Relaxed point defects in Er4Zr3O12 (P-1)

Each is one defect in a periodic cell, named by the atoms that it adds and removes. Nearby atoms may have rearranged, and its site needn't be the most stable one. Unless it was free, the lattice is the bulk crystal's, which may come from another functional.

I in place of one Zr atom (Er16IO48Zr11, charge -1), loosely relaxed in HSE06:
76
Lattice="7.3194 -6.2343 0.0047 7.2576 1.2885 -6.2786 10.5214 4.9459 6.2742" pbc="T T T"
O 13.944 -3.11 -5.608
Er 11.681 -3.208 -5.354
O 10.107 -1.541 -5.182
O 7.528 0.39 -4.357
Zr 8.296 -1.585 -4.237
I 15.074 -2.102 -4.141
Er 11.503 -0.057 -3.844
O 11.283 -4.396 -3.562
O 10.371 1.873 -3.554
O 12.285 -2.028 -3.472
O 9.477 -0.587 -2.768
O 8.354 -3.004 -2.707
O 15.923 -0.751 -2.724
O 13.607 3.23 -2.693
Er 14.684 1.308 -2.528
Er 8.447 1.361 -2.469
Er 9.438 -4.895 -2.443
O 14.516 -3.074 -2.296
Zr 11.509 2.894 -2.084
Zr 12.464 -3.36 -1.97
O 5.898 0.88 -1.961
O 12.265 0.935 -1.896
O 18.54 0.923 -1.924
O 10.615 -3.423 -1.109
O 9.707 2.83 -1.125
O 15.95 2.834 -1.133
Er 9.123 -1.63 -0.92
Er 14.372 4.523 -0.857
O 6.882 -1.802 -0.816
O 19.44 -1.832 -0.761
Er 15.372 -1.688 -0.771
O 13.092 -1.831 -0.579
O 1.931 0.489 -0.375
O 8.234 0.53 -0.421
O 14.53 0.478 -0.425
O 20.779 0.512 -0.343
Zr 6.261 0.008 0.017
Zr 12.545 0.03 -0.006
Zr 18.82 -0.003 0.007
Zr 17.756 6.187 -0.032
O 4.279 -0.498 0.339
O 10.578 -0.431 0.344
O 16.85 -0.495 0.408
O 23.124 -0.522 0.371
O 5.584 1.945 0.588
O 11.908 1.887 0.733
O 18.187 1.865 0.687
Er 10.715 -4.576 0.833
Er 9.658 1.701 0.827
Er 15.935 1.699 0.829
O 9.257 -2.668 1.017
O 15.4 -2.839 1.138
O 14.333 3.39 1.108
O 19.082 -0.943 1.926
O 6.404 -0.553 1.946
Zr 13.55 -2.895 2.036
O 12.801 -0.9 1.975
Zr 12.529 3.33 2.083
Er 10.496 -1.286 2.416
Er 16.655 -1.341 2.459
Er 15.595 4.896 2.455
O 11.488 -3.236 2.632
O 16.71 3.004 2.62
O 9.338 0.584 2.713
O 15.581 0.615 2.713
O 10.426 3.005 2.692
O 14.763 -1.893 3.556
O 12.602 1.919 3.619
O 13.705 4.315 3.558
Er 13.724 0.053 3.869
Zr 10.511 1.592 4.222
Zr 16.787 1.634 4.195
O 17.541 -0.365 4.334
O 14.978 1.538 5.163
Er 13.402 3.237 5.434
O 11.139 3.06 5.572

I in place of one Zr atom (Er16IO48Zr11, charge -2, atomic moments summing to 0.8 μB), loosely relaxed in HSE06:
76
Lattice="7.3194 -6.2343 0.0047 7.2576 1.2885 -6.2786 10.5214 4.9459 6.2742" pbc="T T T"
Er 11.633 -3.208 -5.412
O 10.076 -1.533 -5.17
O 7.553 0.379 -4.354
Zr 8.27 -1.618 -4.167
I 15.136 -2.245 -4.118
Er 11.529 -0.077 -3.851
O 11.279 -4.397 -3.582
O 12.333 -2.058 -3.556
O 10.413 1.849 -3.546
O 9.503 -0.617 -2.729
O 13.621 3.224 -2.658
O 8.342 -3.026 -2.637
O 16.038 -0.529 -2.497
Er 8.498 1.344 -2.479
Er 14.714 1.282 -2.48
Er 9.436 -4.911 -2.447
O 14.541 -3.114 -2.293
Zr 11.53 2.878 -2.058
Zr 12.454 -3.365 -2.021
O 5.87 0.885 -1.949
O 12.285 0.91 -1.898
O 18.575 0.963 -1.924
O 10.64 -3.432 -1.116
O 9.718 2.833 -1.129
O 15.96 2.815 -1.107
Er 9.124 -1.65 -0.875
O 6.889 -1.76 -0.823
O 19.451 -1.826 -0.759
Er 15.378 -1.663 -0.778
Er 14.389 4.52 -0.835
O 13.076 -1.805 -0.674
O 8.237 0.537 -0.428
O 20.787 0.493 -0.369
O 1.931 0.512 -0.348
O 14.505 0.496 -0.325
Zr 6.267 0.008 0.027
Zr 12.534 0.014 0.002
Zr 18.815 0.001 -0.006
O 6.428 -4.337 0.081
O 4.285 -0.508 0.341
O 23.138 -0.568 0.42
O 16.859 -0.484 0.435
O 10.562 -0.436 0.384
O 5.601 1.955 0.618
O 11.898 1.907 0.677
O 18.212 1.871 0.707
Er 10.738 -4.577 0.844
Er 9.654 1.706 0.82
Er 15.956 1.705 0.888
O 9.308 -2.726 1.041
O 15.386 -2.841 1.133
O 14.338 3.37 1.119
O 19.137 -0.935 1.88
O 12.814 -0.924 1.966
O 6.427 -0.563 1.955
Zr 13.564 -2.914 2.079
Zr 12.524 3.332 2.058
Er 16.651 -1.352 2.453
Er 10.468 -1.298 2.472
Er 15.596 4.864 2.482
O 10.428 3.008 2.636
O 11.502 -3.244 2.667
O 9.336 0.622 2.705
O 16.722 2.994 2.657
O 15.617 0.598 2.777
O 14.774 -1.898 3.577
O 12.575 1.92 3.579
O 13.688 4.308 3.561
Er 13.704 0.062 3.856
O 17.654 -0.475 4.215
Zr 10.498 1.618 4.195
Zr 16.787 1.518 4.37
O 14.853 1.597 5.109
Er 13.363 3.25 5.442
O 11.09 3.131 5.481
Zr 17.799 -1.28 6.239

I in place of one Zr atom (Er16IO48Zr11, charge -3), loosely relaxed in HSE06:
76
Lattice="7.3194 -6.2343 0.0047 7.2576 1.2885 -6.2786 10.5214 4.9459 6.2742" pbc="T T T"
Er 11.621 -3.192 -5.429
O 10.067 -1.531 -5.186
O 7.592 0.37 -4.336
Zr 8.283 -1.617 -4.153
I 15.269 -2.394 -4.037
Er 11.607 -0.09 -3.85
O 11.261 -4.404 -3.618
O 12.331 -2.085 -3.587
O 10.517 1.822 -3.533
O 9.556 -0.652 -2.721
O 8.339 -3.03 -2.627
O 13.653 3.24 -2.633
Er 9.435 -4.916 -2.452
Er 8.614 1.327 -2.506
Er 14.742 1.28 -2.452
O 16.15 -0.337 -2.314
O 14.505 -3.3 -2.202
Zr 12.444 -3.387 -2.056
Zr 11.583 2.866 -2.025
O 5.699 0.802 -1.893
O 12.341 0.903 -1.897
O 18.632 0.998 -1.931
O 10.642 -3.446 -1.123
O 9.747 2.839 -1.141
O 15.983 2.825 -1.101
Er 9.12 -1.667 -0.853
O 6.89 -1.778 -0.818
O 13.064 -1.769 -0.766
Er 15.391 -1.677 -0.836
Er 14.415 4.537 -0.826
O 19.48 -1.822 -0.741
O 8.242 0.533 -0.456
O 20.804 0.486 -0.385
O 1.954 0.51 -0.345
O 14.495 0.507 -0.259
O 6.33 -4.382 -0.041
Zr 6.275 0 0.01
Zr 12.542 0 0.007
Zr 18.811 0.007 -0.023
O 4.299 -0.526 0.362
O 16.872 -0.493 0.44
O 10.558 -0.43 0.4
O 15.851 5.636 0.434
O 11.882 1.934 0.611
O 5.623 1.958 0.645
O 18.233 1.863 0.716
Er 9.652 1.701 0.804
Er 10.763 -4.575 0.855
Er 15.973 1.702 0.886
O 9.348 -2.753 1.037
O 15.389 -2.824 1.119
O 14.342 3.365 1.11
O 19.15 -0.922 1.856
O 12.825 -0.942 1.956
O 6.466 -0.56 1.956
Zr 12.516 3.343 2.019
Zr 13.581 -2.92 2.097
Er 16.662 -1.344 2.441
Er 10.445 -1.308 2.506
Er 15.579 4.84 2.493
O 10.435 3.019 2.609
O 16.728 2.996 2.634
O 11.525 -3.24 2.704
O 9.349 0.66 2.695
O 15.627 0.595 2.775
O 12.571 1.925 3.526
O 13.663 4.302 3.54
O 14.794 -1.888 3.58
Er 13.703 0.077 3.847
O 17.703 -0.496 4.188
Zr 10.514 1.635 4.177
Zr 16.786 1.497 4.366
O 14.819 1.631 5.071
Er 13.364 3.27 5.441
O 11.093 3.151 5.465
Zr 17.811 -1.244 6.257
